Relaxed surfaces of ReTa7IrNb7O40 (P1)

Miller indices refer to the conventional cell with roughly a = 9.1 Å, b = 9.1 Å, c = 12.2 Å, alpha = 90.1°, beta = 89.6°, gamma = 102.7°. A slab's termination, or an adsorbate's site, needn't be the most stable one. Unless it was free, the lattice is the bulk crystal's, which may come from another functional.

A (001) slab (1 Ir, 7 Nb, 40 O, 1 Re and 7 Ta atoms), relaxed in r2SCAN with the first 24 atoms held:
56
Lattice="9.0676 0 0 -2.0138 8.8916 0 0 0 28.4793" pbc="T T F"
Nb 3.778 0.615 11.83
Nb 7.39 5.267 11.909
O 2.53 5.273 12.149
O 8.061 1.047 12.214
O 7.068 7.147 12.432
O 3.727 2.579 12.63
O 5.472 4.989 12.593
O 1.896 0.517 12.673
Ta 3.801 4.346 13.063
Ta -1.795 8.862 13.077
O 4.512 0.093 13.622
O -0.979 4.628 13.58
O 3.543 4.568 14.937
O 7.048 8.875 14.929
Ta -0.748 4.212 15.383
Ta 2.729 8.694 15.424
O 8.034 2.445 15.651
O 2.421 6.936 15.823
O 6.476 0.218 15.909
O 0.933 4.622 15.893
O 3.567 0.86 16.387
O 7.112 5.228 16.415
Nb 8.3 0.616 16.631
Nb 2.8 5.086 16.647
O 2.008 2.174 7.624
O 5.243 6.724 7.641
Ta 1.519 2.368 9.271
Re 5.124 6.83 9.323
O -0.38 1.834 9.444
O 1.653 4.161 9.703
O 3.556 6.255 9.821
O 5.314 8.486 9.815
O 6.395 5.873 10.057
O 2.709 1.348 10.352
Ir 1.727 5.93 10.546
Nb 7.24 1.699 10.658
O 5.461 1.167 10.881
O 7.147 3.47 11.08
O -0.059 5.626 11.189
O 1.75 7.792 11.255
O 0.895 1.326 17.339
O 4.436 5.776 17.393
O 6.332 7.805 17.434
O 2.798 3.37 17.455
Nb 2.724 1.473 17.932
Nb 6.283 5.893 17.946
O 7.3 1.471 18.083
O 1.729 5.848 18.129
O 0.549 8.682 18.835
O 6.085 4.242 18.886
O 4.283 1.789 19.027
O -1.27 6.255 19.057
Ta 6.087 2.366 19.249
Ta 0.552 6.817 19.255
O 6.587 2.091 20.872
O 1.055 6.595 20.885

A (010) slab (2 Ir, 14 Nb, 80 O, 2 Re and 14 Ta atoms), relaxed in r2SCAN with the first 65 atoms held:
112
Lattice="9.0676 0 0 -0.0845 12.2738 0 0 0 34.4051" pbc="T T F"
Re 5.024 8.031 11.836
Ta 0.449 10.317 11.784
O 2.336 1.492 11.94
O 6.984 4.882 12.153
O 1.612 6.106 12.824
O 6.22 12.124 12.809
O 5.277 7.554 13.47
O 0.496 10.853 13.555
Ta 2.644 1.889 13.699
O 6.963 2.385 13.88
Ta 7.188 4.236 13.868
O 2.413 3.691 13.991
O 4.377 1.404 14.114
O 8.865 4.64 14.415
Nb 6.202 0.682 14.511
Nb 1.679 5.483 14.513
O 1.469 0.926 14.756
O 5.963 5.099 14.945
O 3.448 6.167 14.966
O 7.901 0.07 15.169
O 0.813 7.092 15.34
O 5.233 11.411 15.397
Nb 0.462 11.569 15.427
O 2.348 10.712 15.546
Nb 5.086 6.748 15.646
O 6.935 7.544 15.646
O 4.395 8.571 15.956
O 8.828 9.862 16.066
Ta 3.98 10.351 16.249
O 5.936 1.661 16.342
Ta 8.602 8.015 16.292
O 1.629 4.682 16.477
O 0.72 12.19 17.256
O 5.061 6.225 17.387
O 8.717 7.608 18.048
Ta 6.221 1.928 18.108
O 3.953 10.706 18.063
Ta 1.702 4.248 18.243
O 7.903 1.418 18.518
O 1.445 2.374 18.464
O 5.99 3.73 18.526
O 3.374 4.717 18.887
Nb 0.702 0.664 18.982
O 5.014 0.895 19.124
O 0.432 5.161 19.171
Nb 5.292 5.401 19.165
O 6.902 6.151 19.522
O 2.309 12.251 19.637
O 4.229 7.273 19.746
O 8.698 11.335 19.693
Nb 4.077 11.626 19.843
Ir 8.675 6.835 19.886
O 5.769 10.596 20.04
O 1.429 7.522 20.222
O 7.906 8.554 20.562
O 3.125 9.759 20.599
Re 3.01 8.026 20.727
Ta 7.503 10.312 20.676
O 0.322 1.487 20.832
O 4.97 4.877 21.045
O 8.666 6.101 21.715
O 4.207 12.118 21.7
O 3.263 7.548 22.362
O 7.549 10.848 22.446
Ta 0.631 1.884 22.591
O 7.977 1.719 7.423
O 3.321 4.568 7.636
O 2.867 12.129 8.335
Ta 8.3 1.906 9.1
Ta 3.739 4.252 9.278
O 0.955 1.413 9.469
O 3.644 2.371 9.586
O 5.549 5.023 9.575
O 7.993 3.742 9.661
Nb 2.753 0.628 9.835
O 7.099 0.79 10.129
O 2.52 5.182 10.337
Nb 7.281 5.303 10.326
O 8.877 6.226 10.486
O 4.466 12.021 10.545
O 1.645 11.292 10.823
O 6.232 7.269 10.85
Ir 1.605 6.791 11.046
O 7.767 10.506 11.022
Nb 6.166 11.675 11.021
O 3.426 7.522 11.376
O 0.836 8.541 11.679
O 5.184 9.747 11.657
Ta 5.112 4.306 22.846
O 0.29 3.64 23.011
O 2.365 1.423 23.09
O 4.782 2.45 23.08
Nb 4.175 0.62 23.382
O 6.817 4.591 23.417
Nb 8.692 5.54 23.385
O 8.49 0.907 23.588
O 3.943 5.233 23.865
O 1.288 6.05 24.013
O 5.882 0.183 24.205
Nb 7.478 11.499 24.211
O 7.752 6.924 24.366
O 3.189 11.622 24.451
Nb 2.95 6.835 24.834
O 4.776 7.628 24.8
O 2.161 8.683 24.871
O 6.771 9.935 24.953
O 0.108 11.097 25.013
Ta 6.519 8.027 25.314
Ta 1.905 10.474 25.366
O 2.82 6.267 26.418
O 6.699 7.736 26.999
O 2.21 10.638 27.046

A (100) slab (2 Ir, 14 Nb, 80 O, 2 Re and 14 Ta atoms), relaxed in r2SCAN with the first 66 atoms held:
112
Lattice="9.1168 0 0 -0.0115 12.274 0 0 0 34.2846" pbc="T T F"
Ta 2.271 10.4 11.734
O 4.249 1.731 11.778
Ta 7.037 8.094 11.756
O 8.824 4.786 11.925
O 3.496 6.183 12.739
O 8.15 12.266 12.711
O 7.199 7.702 13.515
O 2.299 10.921 13.461
Ta 4.486 2.027 13.608
Ta 9.086 4.327 13.696
O 8.815 2.481 13.879
O 6.203 1.493 14.048
O 4.288 3.787 13.964
O 1.657 4.736 14.193
Nb 8.036 0.779 14.433
O 3.263 1.011 14.563
Ir 3.46 5.51 14.553
O 7.876 5.258 14.727
O 5.246 6.247 14.943
O 0.645 0.161 15.094
O 2.581 7.189 15.188
O 7.165 11.427 15.195
Nb 6.879 6.872 15.378
O 4.227 10.864 15.423
Nb 2.339 11.688 15.38
O 8.806 7.674 15.757
O 6.208 8.668 15.966
O 1.669 9.983 16.001
Ta 5.874 10.471 16.115
Ta 1.396 8.111 16.216
O 7.735 1.648 16.293
O 3.384 4.837 16.409
O 2.616 0.113 17.17
O 6.93 6.2 17.207
O 5.896 10.968 17.894
Ta 8.061 2.02 18.038
O 1.654 7.652 17.991
Re 3.528 4.343 18.066
O 3.376 2.611 18.161
O 0.72 1.667 18.415
O 7.684 3.803 18.365
O 5.066 4.824 18.67
Nb 2.427 0.75 18.935
O 2.302 5.103 19.032
Nb 7.23 5.631 18.959
O 6.952 0.968 19.079
O 8.934 6.155 19.316
O 4.21 0.26 19.475
O 6.354 7.285 19.648
O 1.525 11.486 19.617
Nb 5.881 11.702 19.756
Nb 1.502 6.982 19.928
O 7.724 10.723 19.907
O 3.406 7.506 20.026
O 5.096 10.004 20.37
O 0.724 8.657 20.457
O 2.246 1.792 20.621
Ta 5.034 8.155 20.599
Ta 0.268 10.46 20.578
O 6.821 4.847 20.768
O 6.159 0.052 21.554
O 1.493 6.243 21.582
O 0.296 10.982 22.305
O 5.196 7.763 22.358
Ta 2.483 2.088 22.451
Ta 7.083 4.387 22.539
O 0.639 1.841 7.304
O 5.561 4.727 7.539
O 8.906 6.159 8.348
O 4.783 12.179 8.369
Ta 0.913 1.947 8.999
Re 5.591 4.301 9.167
O 5.318 2.59 9.324
O 2.709 1.513 9.365
O 0.634 3.738 9.544
Nb 4.374 0.648 9.842
O 7.131 4.697 9.828
O 8.866 0.665 9.878
Nb 0.149 5.583 9.907
O 4.372 5.243 10.025
O 1.952 6.301 10.259
O 6.261 0.119 10.625
O 3.475 11.414 10.794
O 8.33 7.194 10.866
Nb 7.889 11.716 10.95
O 0.612 10.642 11.034
Nb 3.507 6.871 11.112
O 5.379 7.534 11.063
O 7.195 9.903 11.343
O 2.83 8.608 11.515
O 6.722 2.563 22.946
O 2.28 3.833 22.861
O 4.221 1.585 22.973
O 8.789 4.769 22.991
Nb 6.012 0.786 23.225
O 1.24 1.043 23.373
Ir 1.443 5.598 23.371
O 5.907 5.416 23.537
O 3.245 6.325 23.915
O 0.417 7.186 24
O 7.732 0.312 24.111
Nb 4.884 7.104 24.113
Nb 0.263 11.65 24.085
O 5.086 11.754 24.304
O 4.151 8.821 24.725
O 8.667 10.047 24.758
O 1.994 11.229 24.862
O 6.577 7.558 25.009
Ta 8.419 8.118 25.14
Ta 3.801 10.632 25.2
O 8.949 7.814 26.755
O 4.089 10.799 26.883
